Relaxed crystal structures

Sc18In12Te36Cl (P-1), no spin, relaxed in r2SCAN+rVV10:
{"group": "P-1", "cell": {"a": 12.6, "b": 12.518, "c": 15.966, "alpha": 90.62, "beta": 106.42, "gamma": 119.01}, "sites": [["Cl", "1a", 0, 0, 0], ["Sc", "1d", 0.5, 0, 0], ["Sc", "1f", 0.5, 0, 0.5], ["Sc", "2i", 0.1693, 0.3342, -0.01], ["Sc", "2i", 0.1623, 0.3297, 0.4973], ["Sc", "2i", 0.8139, 0.9808, 0.0305], ["Sc", "2i", 0.5045, 0.3308, -0.004], ["Sc", "2i", 0.1652, 0.6626, -0.0008], ["Sc", "2i", 0.8369, 1.0016, 0.501], ["Sc", "2i", 0.5115, 0.3367, 0.4944], ["Sc", "2i", 0.1633, 0.6621, 0.5031], ["In", "2i", 0.7941, 0.8033, 0.2619], ["In", "2i", 0.4981, 0.1676, 0.2465], ["In", "2i", 0.1654, 0.4916, 0.2492], ["In", "2i", 0.8362, 0.4982, 0.2475], ["In", "2i", 0.4708, 0.8318, 0.2517], ["In", "2i", 0.1659, 0.163, 0.2469], ["Te", "2i", 0.3173, 0.9209, 0.0979], ["Te", "2i", 1.0004, 0.25, 0.1036], ["Te", "2i", 0.6504, 0.5701, 0.1132], ["Te", "2i", 0.33, 0.9148, 0.608], ["Te", "2i", 0.9991, 0.2509, 0.608], ["Te", "2i", 0.662, 0.5825, 0.606], ["Te", "2i", 0.9535, 0.8811, 0.16], ["Te", "2i", 0.6638, 0.2477, 0.1101], ["Te", "2i", 0.3238, 0.5749, 0.1098], ["Te", "2i", 0.9995, 0.9187, 0.6137], ["Te", "2i", 0.669, 0.2528, 0.6072], ["Te", "2i", 0.3245, 0.5768, 0.6139], ["Te", "2i", 0.9994, 0.581, 0.1136], ["Te", "2i", 0.6438, 0.9082, 0.1292], ["Te", "2i", 0.3284, 0.2465, 0.0985], ["Te", "2i", 0.9943, 0.5811, 0.6128], ["Te", "2i", 0.6615, 0.9127, 0.6088], ["Te", "2i", 0.3338, 0.2477, 0.6114]]}

ScIn2Zr2Te6 (Cm), no spin, relaxed in r2SCAN+rVV10:
{"group": "Cm", "cell": {"a": 21.116, "b": 12.202, "c": 8.31, "beta": 106.45}, "sites": [["Zr", "2a", 0, 0, 0], ["Sc", "2a", 0.3371, 0, -0.0005], ["Zr", "2a", 0.6697, 0, -0.0001], ["Sc", "4b", 0.1693, 0.1694, -0.0001], ["Zr", "4b", 0.5023, 0.1692, -0.0007], ["Zr", "4b", 0.8374, 0.1659, -0.0003], ["In", "4b", 0.0047, 0.1668, 0.5019], ["In", "4b", 0.3337, 0.1626, 0.4963], ["In", "4b", 0.6704, 0.1682, 0.501], ["Te", "2a", 0.2481, 0, 0.2138], ["Te", "2a", 0.582, 0, 0.2191], ["Te", "2a", 0.9156, 0, 0.2267], ["Te", "2a", 0.0892, 0, 0.7848], ["Te", "2a", 0.424, 0, 0.7792], ["Te", "2a", 0.7569, 0, 0.7776], ["Te", "4b", 0.0822, 0.1655, 0.2193], ["Te", "4b", 0.4169, 0.1665, 0.2195], ["Te", "4b", 0.7504, 0.1644, 0.2189], ["Te", "4b", 0.2567, 0.1673, 0.7831], ["Te", "4b", 0.5888, 0.1646, 0.7803], ["Te", "4b", 0.9217, 0.1652, 0.7762]]}

Sc9In6CTe18 (Cm), no spin, relaxed in r2SCAN+rVV10:
{"group": "Cm", "cell": {"a": 21.605, "b": 12.407, "c": 7.896, "beta": 107.36}, "sites": [["C", "2a", 0.2314, 0, 0.091], ["Sc", "2a", 0.0013, 0, 0], ["Sc", "2a", 0.318, 0, 0.0068], ["Sc", "2a", 0.6684, 0, 0.0073], ["Sc", "4b", 0.1741, 0.1477, 0.0045], ["Sc", "4b", 0.5012, 0.1671, 0.0004], ["Sc", "4b", 0.8324, 0.1678, 0.0061], ["In", "4b", 0.0022, 0.169, 0.4988], ["In", "4b", 0.3414, 0.1731, 0.5086], ["In", "4b", 0.6645, 0.1649, 0.5044], ["Te", "2a", 0.2457, 0, 0.3621], ["Te", "2a", 0.5805, 0, 0.2242], ["Te", "2a", 0.9146, 0, 0.2191], ["Te", "2a", 0.0818, 0, 0.7651], ["Te", "2a", 0.4164, 0, 0.792], ["Te", "2a", 0.7527, 0, 0.783], ["Te", "4b", 0.0804, 0.1657, 0.2214], ["Te", "4b", 0.4104, 0.163, 0.2274], ["Te", "4b", 0.7479, 0.1742, 0.2329], ["Te", "4b", 0.2542, 0.1735, 0.768], ["Te", "4b", 0.5902, 0.1711, 0.7902], ["Te", "4b", 0.9185, 0.169, 0.7737]]}

Sc3In6Zr6CTe18 (Cm), no spin, relaxed in r2SCAN+rVV10:
{"group": "Cm", "cell": {"a": 21.216, "b": 12.162, "c": 8.324, "beta": 105.6}, "sites": [["C", "2a", 0.2355, 0, 0.0882], ["Zr", "2a", -0.0005, 0, 0.0039], ["Sc", "2a", 0.32, 0, -0.0003], ["Zr", "2a", 0.6678, 0, 0.0035], ["Sc", "4b", 0.1774, 0.1446, 0.0185], ["Zr", "4b", 0.5005, 0.1665, 0.0005], ["Zr", "4b", 0.8343, 0.1659, 0.0047], ["In", "4b", 0.0012, 0.1711, 0.5047], ["In", "4b", 0.3378, 0.1656, 0.5062], ["In", "4b", 0.6672, 0.1691, 0.5036], ["Te", "2a", 0.2331, 0, 0.3442], ["Te", "2a", 0.5794, 0, 0.222], ["Te", "2a", 0.9131, 0, 0.2284], ["Te", "2a", 0.084, 0, 0.7798], ["Te", "2a", 0.4215, 0, 0.7867], ["Te", "2a", 0.7546, 0, 0.7818], ["Te", "4b", 0.0778, 0.1671, 0.2186], ["Te", "4b", 0.4103, 0.164, 0.2142], ["Te", "4b", 0.7481, 0.1679, 0.2222], ["Te", "4b", 0.2561, 0.1749, 0.7745], ["Te", "4b", 0.5913, 0.1703, 0.7966], ["Te", "4b", 0.9213, 0.1667, 0.7865]]}
